Relaxed structures from a DFT study of the midpoint of the slip by 1/6[11-2] on (111) in a random fcc Cu0.917Ga0.083 alloy

They can include metastable forms and reference structures, such as a clean host or a free molecule. Learned potentials proposed many of the starting structures, and made any amorphous part.

The alloy (Cu66Ga6), relaxed in r2SCAN with the slip held at 50% of its length:
72
Lattice="7.6391 -4.4104 0 0 8.8209 0 -0.6366 0.3675 12.5237" pbc="T T T"
Cu 4.461 -1.111 1.161
Cu 7.024 -1.118 1.195
Cu 0.624 1.101 1.218
Cu 3.154 1.121 1.201
Ga 5.724 1.105 1.19
Cu 1.902 3.319 1.204
Cu 4.432 3.318 1.193
Cu 6.996 3.302 1.208
Cu 0.641 5.509 1.2
Cu 3.155 5.506 1.153
Cu 5.746 5.491 1.176
Cu 1.885 7.715 1.198
Ga 4.416 6.216 3.197
Cu 7.007 -2.584 3.276
Cu 3.17 -0.362 3.253
Cu 5.732 -0.369 3.277
Cu 1.903 1.838 3.27
Cu 4.443 1.837 3.28
Cu 7.005 1.838 3.291
Cu 0.64 4.043 3.274
Cu 3.163 4.025 3.277
Cu 5.729 4.021 3.276
Cu 1.887 6.247 3.269
Cu 0.633 8.449 3.272
Cu 3.182 -1.836 5.345
Cu 1.939 0.356 5.311
Cu 0.668 2.586 5.332
Cu 3.197 2.579 5.342
Cu 7.014 4.752 5.34
Cu 0.645 6.977 5.344
Ga 5.766 -1.813 5.403
Cu 4.458 0.389 5.353
Cu 7.022 0.389 5.359
Cu 5.73 2.569 5.352
Cu 1.916 4.785 5.356
Cu 4.461 4.769 5.355
Cu 4.452 -1.094 7.436
Ga 0.697 1.073 7.376
Cu 3.216 1.108 7.421
Cu 5.738 1.11 7.431
Cu 1.937 3.328 7.417
Cu 4.464 3.308 7.423
Cu 7.002 3.282 7.419
Cu 0.646 5.516 7.429
Cu 3.188 5.511 7.428
Cu 5.73 5.494 7.447
Cu 1.928 7.696 7.42
Cu 7.033 -1.079 7.46
Cu 3.184 -0.366 9.492
Cu 5.717 -0.34 9.502
Cu 4.459 1.848 9.489
Cu 7.003 1.836 9.5
Cu 1.913 1.858 9.498
Cu 3.187 4.049 9.496
Cu 5.712 4.026 9.515
Cu 0.651 4.068 9.518
Cu 1.909 6.244 9.491
Cu 4.43 6.251 9.5
Cu 0.621 8.438 9.5
Ga 6.949 -2.541 9.58
Cu 5.695 -1.82 11.615
Ga 1.914 0.359 11.59
Cu 4.47 0.372 11.555
Cu 7.011 0.372 11.58
Cu 0.63 2.592 11.62
Cu 3.179 2.591 11.563
Cu 5.734 2.576 11.567
Cu 1.908 4.774 11.573
Cu 4.438 4.778 11.583
Cu 6.976 4.77 11.616
Cu 0.635 6.967 11.575
Cu 3.184 6.967 11.56

The alloy (Cu66Ga6), relaxed in r2SCAN with the slip held at 50% of its length:
72
Lattice="7.6391 -4.4104 0 0 8.8209 0 0 -0.7351 12.5269" pbc="T T T"
Cu 6.372 -3.678 1.099
Cu 2.535 -1.482 1.127
Cu 5.078 -1.481 1.118
Cu 1.264 0.736 1.138
Cu 3.812 0.744 1.146
Ga 6.362 0.734 1.134
Cu 0.001 2.923 1.129
Cu 2.539 2.943 1.122
Cu 5.079 2.951 1.107
Cu 1.274 5.136 1.113
Cu 3.787 5.147 1.068
Cu 0.001 7.354 1.122
Cu 7.638 -3.68 3.248
Cu 3.806 -1.456 3.249
Cu 2.529 5.147 3.247
Ga 5.049 5.111 3.173
Cu 6.364 -1.469 3.268
Cu 2.538 0.733 3.257
Cu 5.084 0.725 3.28
Cu 1.274 2.941 3.252
Cu 3.8 2.908 3.26
Cu 6.366 2.918 3.257
Cu 0.009 5.144 3.274
Cu 1.272 7.356 3.251
Cu 2.573 -0.745 5.302
Cu 5.096 -0.716 5.344
Cu 1.303 1.484 5.313
Cu 3.832 1.475 5.334
Cu 6.37 1.467 5.341
Cu 0.02 3.698 5.341
Cu 2.551 3.682 5.336
Cu 5.095 3.663 5.333
Cu 1.285 5.877 5.326
Cu 3.822 5.882 5.329
Cu 0.01 8.061 5.317
Ga 6.401 -2.915 5.381
Cu 5.091 -2.198 7.424
Ga 1.332 -0.027 7.358
Cu 3.854 0.004 7.411
Cu 6.376 0.007 7.419
Cu 0.029 2.23 7.44
Cu 2.571 2.227 7.402
Cu 5.101 2.203 7.411
Cu 1.283 4.414 7.412
Cu 3.825 4.406 7.411
Cu 6.361 4.39 7.424
Cu 0.002 6.591 7.404
Cu 2.568 6.593 7.402
Ga 7.586 -3.648 9.545
Cu 3.821 -1.47 9.484
Cu 6.35 -1.444 9.495
Cu 5.095 0.745 9.482
Cu 7.637 0.736 9.488
Cu 2.554 0.757 9.483
Cu 3.821 2.946 9.482
Cu 6.351 2.925 9.495
Cu 1.284 2.966 9.502
Cu 2.544 5.142 9.477
Cu 5.062 5.149 9.49
Cu 1.265 7.336 9.481
Cu 6.341 -2.933 11.595
Ga 2.55 -0.737 11.586
Cu 5.096 -0.733 11.556
Cu 1.27 1.489 11.592
Cu 3.82 1.49 11.559
Cu 6.361 1.476 11.557
Cu 0.002 3.676 11.565
Cu 2.542 3.676 11.555
Cu 5.083 3.675 11.561
Cu 7.623 3.661 11.585
Cu 1.269 5.865 11.556
Cu 3.817 5.87 11.555

The alloy (Cu66Ga6), relaxed in r2SCAN with the slip held at 50% of its length:
72
Lattice="7.6391 -4.4104 0 0 8.8209 0 0.6366 0.3675 12.5213" pbc="T T T"
Cu 5.077 -1.479 1.101
Cu 7.643 -1.481 1.111
Cu 1.262 0.737 1.121
Cu 3.805 0.744 1.118
Ga 6.359 0.739 1.112
Cu 2.54 2.944 1.109
Cu 7.639 2.944 1.112
Cu 5.08 2.95 1.101
Cu 1.277 5.14 1.1
Cu 3.797 5.132 1.084
Cu 6.37 5.139 1.102
Cu 2.532 7.337 1.11
Cu 7.648 -2.945 3.181
Cu 3.798 -0.738 3.174
Cu 6.357 -0.734 3.192
Cu 2.54 1.465 3.173
Cu 5.078 1.469 3.204
Cu 7.646 1.479 3.2
Cu 3.799 3.649 3.187
Cu 1.276 3.677 3.177
Cu 6.372 3.662 3.191
Ga 5.057 5.85 3.161
Cu 2.519 5.871 3.179
Cu 1.276 8.086 3.18
Cu 4.453 -1.834 5.319
Ga 7.036 -1.818 5.337
Cu 0.641 0.346 5.3
Cu 3.215 0.359 5.28
Cu 5.74 0.383 5.328
Cu 1.95 2.59 5.294
Cu 4.473 2.576 5.321
Cu 7.001 2.57 5.326
Cu 0.66 4.801 5.324
Cu 3.186 4.783 5.323
Cu 5.732 4.766 5.332
Cu 1.911 6.981 5.309
Ga 1.967 1.073 7.335
Cu 6.999 -3.324 7.406
Cu 3.203 -1.126 7.388
Cu 5.73 -1.098 7.402
Cu 4.49 1.103 7.392
Cu 7.014 1.11 7.402
Cu 0.663 3.332 7.411
Cu 3.211 3.33 7.389
Cu 5.738 3.306 7.401
Cu 1.921 5.518 7.398
Cu 4.46 5.511 7.397
Cu 0.635 7.696 7.387
Cu 5.7 -2.569 9.474
Cu 1.9 -0.382 9.462
Cu 4.457 -0.369 9.464
Cu 6.986 -0.341 9.471
Cu 5.731 1.845 9.464
Ga 0.587 1.87 9.526
Cu 3.19 1.859 9.461
Cu 6.987 4.029 9.482
Cu 1.92 4.068 9.482
Cu 4.459 4.05 9.472
Cu 0.635 6.249 9.467
Cu 3.181 6.244 9.465
Cu 4.455 -1.854 11.545
Cu 5.731 0.369 11.535
Cu 4.456 2.594 11.54
Cu 6.998 2.579 11.538
Cu 0.638 4.781 11.543
Cu 3.18 4.78 11.544
Cu 1.904 6.968 11.538
Cu 6.979 -1.832 11.576
Cu 0.618 0.355 11.572
Ga 3.186 0.366 11.56
Cu 1.907 2.593 11.573
Cu 5.72 4.779 11.554

The alloy (Cu66Ga6), relaxed in r2SCAN with the slip held at 50% of its length:
72
Lattice="7.6391 -4.4104 0 0 8.8209 0 -0.6366 0.3675 12.5252" pbc="T T T"
Cu 5.075 -1.472 1.079
Cu 1.259 0.737 1.111
Cu 3.805 0.747 1.106
Ga 6.364 0.737 1.093
Cu 0.004 2.929 1.093
Cu 2.538 2.944 1.091
Cu 5.081 2.946 1.077
Cu 1.282 5.14 1.086
Cu 3.793 5.13 1.051
Cu 6.369 5.137 1.073
Cu 2.533 7.34 1.098
Cu 0 7.353 1.094
Ga 5.044 5.85 3.106
Cu 3.799 -0.725 3.172
Cu 6.362 -0.731 3.183
Cu 0 1.463 3.172
Cu 2.543 1.466 3.162
Cu 5.085 1.471 3.183
Cu 3.804 3.65 3.16
Cu 1.277 3.675 3.161
Cu 6.369 3.655 3.161
Cu 0.009 5.881 3.18
Cu 2.524 5.874 3.164
Cu 1.273 8.081 3.165
Cu 2.561 -0.003 5.235
Cu 1.318 2.213 5.21
Cu 3.838 2.217 5.24
Cu 6.375 2.199 5.242
Cu 2.561 4.412 5.24
Cu 5.106 4.405 5.246
Cu 1.282 6.601 5.24
Cu 0.023 8.787 5.22
Cu 3.805 -2.197 5.256
Ga 6.392 -2.175 5.3
Cu 5.081 0.03 5.266
Cu 0.017 4.423 5.255
Ga 0.721 1.061 7.331
Cu 4.458 -1.098 7.389
Cu 7.008 -1.066 7.421
Cu 3.236 1.099 7.37
Cu 5.741 1.121 7.388
Cu 1.926 3.32 7.367
Cu 4.46 3.313 7.38
Cu 7.005 3.295 7.369
Cu 0.64 5.519 7.386
Cu 3.18 5.503 7.382
Cu 5.712 5.505 7.397
Cu 1.943 7.681 7.372
Cu 3.186 -0.368 9.45
Cu 1.921 1.857 9.447
Cu 4.458 1.851 9.449
Cu 0.629 8.435 9.449
Ga 6.954 -2.544 9.507
Cu 5.711 -0.336 9.465
Cu 7 1.84 9.455
Cu 3.184 4.048 9.454
Cu 5.714 4.03 9.464
Cu 0.647 4.068 9.472
Cu 1.906 6.242 9.452
Cu 4.423 6.251 9.459
Ga 1.911 0.366 11.55
Cu 4.458 0.372 11.523
Cu 7.007 0.37 11.533
Cu 3.181 2.594 11.525
Cu 5.724 2.58 11.52
Cu 1.907 4.778 11.528
Cu 4.448 4.777 11.534
Cu 0.631 6.968 11.526
Cu 3.181 6.97 11.529
Cu 5.706 -1.832 11.558
Cu 0.634 2.59 11.558
Cu 6.987 4.764 11.555

The alloy (Cu66Ga6), relaxed in r2SCAN with the slip held at 50% of its length:
72
Lattice="7.6391 -4.4104 0 0 8.8209 0 0 -0.7351 12.5292" pbc="T T T"
Cu 3.793 5.132 1.036
Cu 6.371 -3.684 1.055
Cu 2.534 -1.48 1.079
Cu 5.076 -1.472 1.057
Cu 1.261 0.736 1.089
Cu 3.804 0.748 1.087
Ga 6.362 0.738 1.074
Cu 0.004 2.929 1.077
Cu 2.539 2.942 1.077
Cu 5.08 2.947 1.063
Cu 1.28 5.138 1.069
Cu 0 7.351 1.079
Ga 5.05 -2.972 3.087
Cu 1.27 -0.737 3.148
Cu 3.802 -0.726 3.146
Cu 2.54 1.468 3.148
Cu 1.277 3.675 3.148
Cu 3.804 3.653 3.149
Cu 6.368 3.656 3.148
Cu 2.521 5.876 3.149
Cu 6.363 -0.739 3.164
Cu 0.006 1.461 3.153
Cu 5.082 1.47 3.167
Cu 0.006 5.882 3.166
Cu 3.82 -2.204 5.228
Cu 0.01 -0.029 5.218
Cu 2.57 -0.012 5.197
Cu 5.094 0.02 5.238
Cu 1.306 2.224 5.208
Cu 3.83 2.211 5.223
Cu 6.368 2.202 5.228
Cu 0.02 4.436 5.231
Cu 2.554 4.415 5.232
Cu 5.098 4.399 5.238
Cu 1.284 6.61 5.224
Ga 6.405 -2.183 5.293
Ga 1.326 0.728 7.249
Cu 6.374 -3.699 7.332
Cu 2.564 -1.493 7.301
Cu 5.091 -1.466 7.324
Cu 3.845 0.732 7.302
Cu 6.372 0.739 7.313
Cu 5.1 2.928 7.304
Cu 0.027 2.987 7.333
Cu 2.57 2.963 7.306
Cu 1.289 5.149 7.309
Cu 3.83 5.14 7.311
Cu 0.004 7.313 7.295
Cu 3.819 -1.47 9.437
Cu 6.353 -1.44 9.448
Cu 5.089 0.75 9.433
Cu 7.634 0.737 9.434
Cu 2.545 0.753 9.432
Cu 6.352 2.931 9.44
Cu 3.821 2.955 9.442
Cu 2.547 5.143 9.434
Cu 5.067 5.157 9.447
Cu 1.267 7.317 9.44
Ga 7.595 -3.663 9.506
Cu 1.283 2.973 9.463
Cu 6.343 -2.932 11.545
Ga 2.548 -0.738 11.531
Cu 5.094 -0.729 11.508
Cu 1.271 1.49 11.547
Cu 3.818 1.492 11.509
Cu 6.361 1.479 11.505
Cu 0.002 3.678 11.516
Cu 2.545 3.677 11.519
Cu 5.085 3.675 11.521
Cu 7.622 3.656 11.543
Cu 1.268 5.861 11.517
Cu 3.817 5.867 11.515

The alloy (Cu66Ga6), relaxed in r2SCAN with the slip held at 50% of its length:
72
Lattice="7.6391 -4.4104 0 0 8.8209 0 0.6366 0.3675 12.5265" pbc="T T T"
Cu 5.077 -1.473 1.047
Cu 5.078 2.95 1.048
Cu 3.79 5.13 1.014
Cu 6.371 5.135 1.044
Cu 7.646 -1.482 1.064
Cu 1.261 0.735 1.075
Cu 3.805 0.748 1.068
Ga 6.36 0.737 1.061
Cu 2.539 2.944 1.061
Cu 7.642 2.941 1.062
Cu 1.282 5.14 1.056
Cu 2.532 7.342 1.064
Cu 7.642 -2.949 3.137
Cu 3.802 -0.726 3.129
Cu 2.54 1.469 3.129
Cu 1.276 3.675 3.134
Cu 3.802 3.653 3.134
Cu 6.369 3.653 3.133
Ga 5.05 5.847 3.069
Cu 2.524 5.877 3.132
Cu 1.27 8.085 3.133
Cu 6.364 -0.736 3.152
Cu 5.082 1.471 3.15
Cu 7.646 1.471 3.152
Cu 2.572 -0.009 5.182
Cu 5.095 0.022 5.225
Cu 7.658 0.022 5.225
Cu 1.305 2.218 5.194
Cu 3.831 2.212 5.207
Cu 6.37 2.201 5.216
Cu 2.552 4.415 5.216
Cu 5.097 4.399 5.218
Cu 7.649 4.384 5.202
Cu 1.285 6.611 5.208
Cu 3.82 6.619 5.213
Ga 6.404 -2.181 5.276
Ga 1.33 0.708 7.245
Cu 5.092 -1.462 7.308
Cu 7.674 -1.446 7.329
Cu 3.852 0.739 7.288
Cu 6.378 0.742 7.302
Cu 5.1 2.938 7.284
Cu 7.638 2.914 7.281
Cu 2.572 2.96 7.284
Cu 3.821 5.144 7.289
Cu 6.362 5.124 7.313
Cu 1.284 5.15 7.292
Cu 2.569 7.331 7.288
Ga 7.584 -2.919 9.437
Cu 3.817 -0.73 9.365
Cu 6.358 -0.715 9.377
Cu 2.552 1.493 9.367
Cu 5.102 1.478 9.356
Cu 7.644 1.471 9.373
Cu 1.297 3.706 9.388
Cu 3.824 3.683 9.354
Cu 6.343 3.655 9.375
Cu 2.543 5.886 9.36
Cu 5.054 5.881 9.368
Cu 1.254 8.074 9.363
Cu 4.451 -1.849 11.5
Cu 6.99 -1.824 11.539
Cu 0.627 0.354 11.527
Ga 3.186 0.366 11.513
Cu 5.731 0.373 11.494
Cu 1.906 2.584 11.526
Cu 4.456 2.594 11.488
Cu 6.999 2.58 11.495
Cu 0.64 4.779 11.505
Cu 3.169 4.771 11.483
Cu 5.717 4.78 11.504
Cu 1.902 6.966 11.495

The alloy (Cu66Ga6), relaxed in r2SCAN with the slip held at 50% of its length:
72
Lattice="7.6387 -4.4102 0 0 8.8204 0 -0.6366 0.3675 12.5229" pbc="T T T"
Cu 5.731 -3.296 1.206
Cu 1.921 -1.092 1.185
Cu 4.462 -1.106 1.193
Cu 6.995 -1.112 1.189
Cu 0.631 1.107 1.173
Cu 3.196 1.089 1.172
Cu 5.713 1.094 1.222
Cu 1.933 3.299 1.162
Cu 4.465 3.314 1.198
Cu 7 3.347 1.244
Ga 0.666 5.508 1.213
Cu 3.215 5.517 1.177
Ga 1.916 1.826 3.241
Cu 4.464 -2.566 3.266
Cu 6.986 -2.582 3.274
Cu 3.198 -0.379 3.26
Cu 5.726 -0.379 3.278
Cu 4.468 1.837 3.27
Cu 6.986 1.841 3.286
Cu 0.62 4.033 3.273
Cu 5.722 4.049 3.286
Cu 3.202 4.058 3.256
Cu 1.922 6.266 3.274
Cu 0.624 8.444 3.279
Cu 3.19 -1.829 5.342
Cu 5.726 -1.845 5.35
Cu 1.88 0.341 5.317
Cu 4.473 0.354 5.33
Cu 3.197 2.578 5.33
Cu 5.729 2.572 5.345
Cu 6.986 0.361 5.355
Cu 0.609 2.557 5.354
Ga 1.902 4.793 5.364
Cu 4.466 4.784 5.351
Cu 6.983 4.768 5.361
Cu 0.616 6.988 5.355
Ga 3.123 1.068 7.344
Cu 4.46 -1.126 7.418
Cu 6.987 -1.11 7.434
Cu 0.6 1.094 7.429
Cu 5.732 1.093 7.419
Cu 1.885 3.312 7.43
Cu 4.457 3.318 7.42
Cu 6.993 3.304 7.423
Cu 3.187 5.518 7.444
Cu 5.722 5.512 7.427
Cu 1.887 7.695 7.429
Cu 0.617 5.514 7.451
Cu 4.46 -2.568 9.505
Cu 7.002 -2.573 9.502
Cu 3.179 -0.384 9.502
Cu 5.742 -0.39 9.509
Cu 1.892 1.839 9.501
Ga 4.448 1.838 9.506
Cu 7.011 1.836 9.513
Cu 0.637 4.04 9.502
Cu 3.172 4.065 9.503
Cu 5.73 4.067 9.5
Cu 1.914 6.247 9.502
Cu 0.634 8.451 9.501
Cu 7.018 -4.028 11.579
Cu 3.201 -1.823 11.572
Cu 5.739 -1.838 11.582
Cu 7.034 0.346 11.581
Cu 1.916 0.371 11.576
Cu 4.465 0.367 11.595
Cu 0.642 2.565 11.566
Cu 3.164 2.592 11.59
Cu 1.928 4.781 11.564
Cu 4.446 4.816 11.592
Cu 0.683 6.983 11.563
Ga 5.766 2.616 11.657

The alloy (Cu66Ga6), relaxed in r2SCAN with the slip held at 50% of its length:
72
Lattice="7.6387 -4.4102 0 0 8.8204 0 0 -0.735 12.5268" pbc="T T T"
Cu 6.368 -3.663 1.117
Cu 2.564 -1.46 1.11
Cu 5.102 -1.48 1.109
Cu 7.632 -1.489 1.105
Cu 1.276 0.747 1.094
Cu 3.836 0.733 1.105
Cu 6.362 0.714 1.142
Cu 2.558 2.933 1.104
Cu 5.093 2.953 1.142
Ga 1.283 5.141 1.14
Cu 3.835 5.147 1.124
Cu 0.016 7.392 1.161
Cu 7.628 -3.681 3.246
Cu 3.837 -1.485 3.244
Cu 6.365 -1.474 3.246
Ga 2.546 0.723 3.227
Cu 1.255 2.938 3.247
Cu 5.106 5.15 3.249
Cu 5.101 0.739 3.254
Cu 7.622 0.736 3.273
Cu 6.359 2.942 3.271
Cu 3.833 2.956 3.25
Cu 2.558 5.158 3.265
Cu 1.264 7.334 3.271
Cu 6.365 -2.945 5.33
Cu 2.518 -0.763 5.303
Cu 5.11 -0.747 5.31
Cu 7.619 -0.741 5.336
Cu 1.246 1.457 5.336
Cu 3.831 1.475 5.318
Cu 6.364 1.471 5.331
Ga 2.538 3.688 5.343
Cu 5.104 3.681 5.34
Cu 7.618 3.666 5.341
Cu 1.253 5.885 5.346
Cu 3.829 5.886 5.329
Ga 3.76 -0.036 7.329
Cu 5.096 -2.229 7.401
Cu 7.626 -2.211 7.416
Cu 1.236 -0.009 7.41
Cu 6.369 -0.007 7.4
Cu 2.522 2.21 7.417
Cu 5.093 2.214 7.406
Cu 7.629 2.204 7.409
Cu 1.254 4.411 7.431
Cu 3.822 4.413 7.431
Cu 6.358 4.411 7.412
Cu 2.526 6.59 7.418
Cu 3.816 -1.487 9.489
Cu 6.378 -1.493 9.487
Cu 0 0.737 9.486
Cu 2.528 0.737 9.488
Ga 5.089 0.734 9.488
Cu 1.274 2.94 9.49
Cu 3.806 2.961 9.493
Cu 6.367 2.961 9.485
Cu 0.013 5.145 9.492
Cu 2.546 5.145 9.495
Cu 5.094 5.147 9.489
Cu 1.272 7.352 9.488
Cu 6.373 -2.94 11.558
Cu 2.555 -0.73 11.564
Cu 5.104 -0.747 11.575
Cu 1.281 1.47 11.554
Cu 3.814 1.48 11.574
Ga 6.414 1.508 11.648
Cu 0.016 3.657 11.562
Cu 2.558 3.678 11.558
Cu 5.09 3.704 11.574
Cu 1.307 5.898 11.561
Cu 3.835 5.888 11.56
Cu 0.018 8.114 11.563

The alloy (Cu66Ga6), relaxed in r2SCAN with the slip held at 50% of its length:
72
Lattice="7.6387 -4.4102 0 0 8.8204 0 0.6366 0.3675 12.525" pbc="T T T"
Cu 5.102 -1.477 1.093
Cu 7.628 -1.489 1.091
Cu 1.273 0.737 1.087
Cu 3.833 0.73 1.084
Cu 6.357 0.718 1.13
Cu 2.56 2.94 1.079
Cu 5.094 2.952 1.126
Ga 1.285 5.145 1.122
Cu 6.37 5.149 1.113
Cu 3.837 5.157 1.099
Cu 2.564 7.364 1.094
Cu 7.663 2.972 1.157
Cu 7.621 -2.953 3.188
Cu 3.843 -0.744 3.155
Cu 6.36 -0.748 3.184
Ga 2.548 1.469 3.154
Cu 5.106 1.473 3.18
Cu 7.622 1.469 3.207
Cu 1.243 3.663 3.184
Cu 3.827 3.69 3.173
Cu 6.365 3.674 3.198
Cu 2.553 5.896 3.192
Cu 5.105 5.884 3.168
Cu 1.281 8.084 3.209
Cu 4.46 -1.825 5.301
Cu 6.999 -1.84 5.319
Cu 3.142 0.338 5.271
Cu 0.606 0.354 5.338
Cu 5.747 0.363 5.292
Cu 1.89 2.557 5.319
Cu 4.48 2.587 5.302
Cu 7.003 2.571 5.318
Cu 0.62 4.764 5.329
Ga 3.183 4.788 5.332
Cu 5.742 4.79 5.321
Cu 1.884 6.976 5.335
Ga 4.394 1.065 7.296
Cu 6.994 -3.305 7.402
Cu 3.161 -1.125 7.401
Cu 5.73 -1.125 7.385
Cu 1.875 1.093 7.397
Cu 7.005 1.094 7.388
Cu 0.626 3.299 7.401
Cu 3.159 3.311 7.401
Cu 5.731 3.321 7.393
Cu 1.891 5.51 7.419
Cu 4.459 5.518 7.409
Cu 0.627 7.716 7.399
Cu 5.731 -2.57 9.473
Cu 1.908 -0.365 9.475
Cu 4.452 -0.382 9.471
Cu 7.015 -0.393 9.471
Cu 0.639 1.837 9.473
Cu 3.168 1.841 9.469
Ga 5.725 1.836 9.467
Cu 1.91 4.041 9.474
Cu 4.442 4.067 9.473
Cu 7.002 4.064 9.474
Cu 0.648 6.245 9.476
Cu 3.183 6.249 9.474
Cu 4.471 -1.827 11.54
Cu 7.009 -1.841 11.546
Cu 3.19 0.374 11.55
Cu 1.918 2.57 11.537
Cu 0.652 4.759 11.547
Cu 3.194 4.783 11.538
Cu 1.943 6.998 11.541
Cu 0.653 0.393 11.553
Cu 5.741 0.356 11.557
Cu 4.453 2.584 11.551
Ga 7.053 2.613 11.635
Cu 5.725 4.807 11.561

The alloy (Cu66Ga6), relaxed in r2SCAN with the slip held at 50% of its length:
72
Lattice="7.6387 -4.4102 0 0 8.8204 0 -0.6366 0.3675 12.5225" pbc="T T T"
Cu 6.371 -3.67 1.097
Cu 2.564 -1.456 1.075
Cu 5.1 -1.476 1.084
Cu 1.275 0.737 1.069
Cu 3.83 0.729 1.074
Cu 6.356 0.719 1.117
Cu -0.008 2.923 1.083
Cu 2.558 2.94 1.073
Cu 5.092 2.952 1.108
Ga 1.289 5.145 1.101
Cu 3.841 5.155 1.089
Cu 0.019 7.378 1.131
Cu 3.838 -0.752 3.148
Cu 5.106 -2.939 3.159
Cu 6.36 -0.748 3.174
Cu -0.015 1.463 3.17
Ga 2.55 1.464 3.15
Cu 5.107 1.467 3.168
Cu 1.25 3.672 3.176
Cu 3.836 3.691 3.164
Cu 6.365 3.677 3.174
Cu -0.018 5.884 3.187
Cu 2.553 5.901 3.171
Cu 1.264 8.078 3.171
Cu 3.827 -2.209 5.233
Cu 2.541 -0.045 5.2
Cu 5.099 -0.015 5.232
Cu 3.846 2.203 5.229
Cu 6.362 2.211 5.244
Cu 5.109 4.413 5.242
Cu 6.357 -2.207 5.254
Cu 1.243 2.197 5.256
Cu -0.033 4.413 5.261
Ga 2.537 4.427 5.263
Cu 1.245 6.625 5.251
Cu -0.015 8.819 5.252
Ga 3.111 1.073 7.289
Cu 4.464 -1.129 7.369
Cu 6.992 -1.114 7.39
Cu 0.586 1.1 7.395
Cu 5.744 1.082 7.359
Cu 1.877 3.322 7.39
Cu 4.46 3.307 7.374
Cu 6.999 3.299 7.374
Cu 0.625 5.516 7.396
Cu 3.182 5.523 7.401
Cu 5.721 5.506 7.384
Cu 1.891 7.704 7.38
Ga 4.453 1.831 9.446
Cu 4.457 -2.571 9.461
Cu 6.998 -2.57 9.467
Cu 0.635 -0.366 9.458
Cu 3.178 -0.384 9.453
Cu 5.74 -0.391 9.454
Cu 1.892 1.843 9.451
Cu 7.014 1.835 9.457
Cu 0.635 4.044 9.461
Cu 3.174 4.064 9.457
Cu 5.735 4.063 9.454
Cu 1.91 6.25 9.457
Cu 7.021 -4.019 11.536
Cu 3.197 -1.827 11.524
Cu 5.736 -1.839 11.534
Cu 7.016 0.348 11.531
Cu 1.919 0.375 11.529
Cu 4.466 0.356 11.542
Cu 0.647 2.571 11.523
Cu 3.179 2.584 11.537
Cu 1.925 4.782 11.521
Cu 4.454 4.807 11.545
Cu 0.668 6.998 11.52
Ga 5.775 2.61 11.61

The alloy (Cu66Ga6), relaxed in r2SCAN with the slip held at 50% of its length:
72
Lattice="7.6387 -4.4102 0 0 8.8204 0 0 -0.735 12.5284" pbc="T T T"
Cu 1.274 0.738 1.048
Cu 2.56 2.938 1.046
Cu 6.37 -3.671 1.083
Cu 2.563 -1.452 1.062
Cu 5.102 -1.476 1.07
Cu 7.632 -1.486 1.064
Cu 3.833 0.729 1.051
Cu 6.356 0.719 1.099
Cu 5.093 2.951 1.089
Ga 1.288 5.146 1.082
Cu 3.841 5.154 1.073
Cu 0.017 7.378 1.113
Cu 5.104 -2.936 3.145
Cu 3.837 -0.748 3.136
Ga 2.549 1.461 3.125
Cu 3.835 3.69 3.143
Cu 7.624 -2.948 3.152
Cu 1.261 -0.742 3.156
Cu 6.363 -0.748 3.157
Cu 5.107 1.469 3.151
Cu 7.621 1.472 3.168
Cu 1.255 3.672 3.154
Cu 6.361 3.675 3.163
Cu 2.556 5.901 3.156
Cu 7.618 -4.421 5.237
Cu 3.829 -2.199 5.226
Cu 6.365 -2.214 5.231
Cu 2.518 -0.03 5.196
Cu 5.107 -0.015 5.21
Cu 7.619 -0.008 5.238
Cu 1.248 2.19 5.233
Cu 3.833 2.218 5.208
Cu 6.364 2.205 5.229
Ga 2.539 4.427 5.25
Cu 5.105 4.419 5.226
Cu 1.25 6.621 5.235
Ga 3.76 0.731 7.21
Cu 6.362 -3.683 7.317
Cu 2.532 -1.497 7.309
Cu 5.093 -1.502 7.301
Cu 7.625 -1.483 7.314
Cu 1.24 0.716 7.304
Cu 6.36 0.733 7.3
Cu 2.523 2.945 7.317
Cu 7.628 2.933 7.306
Cu 5.094 2.961 7.298
Cu 1.249 5.144 7.33
Cu 3.823 5.143 7.335
Cu 6.375 -1.506 9.446
Cu 0.006 0.741 9.447
Cu 2.543 0.746 9.426
Ga 5.089 0.7 9.437
Cu 1.272 2.952 9.443
Cu 3.812 2.98 9.443
Cu 6.366 2.964 9.441
Cu 0.003 5.147 9.448
Cu 5.097 5.146 9.45
Cu 2.54 5.154 9.445
Cu 1.271 7.361 9.435
Cu 3.81 -1.508 9.456
Cu 6.375 -2.945 11.527
Cu 5.104 -0.754 11.532
Cu 2.554 -0.724 11.514
Cu 1.284 1.472 11.503
Cu 3.818 1.484 11.515
Cu 0.012 3.656 11.519
Cu 2.558 3.681 11.508
Cu 5.092 3.703 11.531
Cu 1.305 5.9 11.509
Cu 3.834 5.886 11.526
Cu 0.019 8.111 11.522
Ga 6.411 1.508 11.593
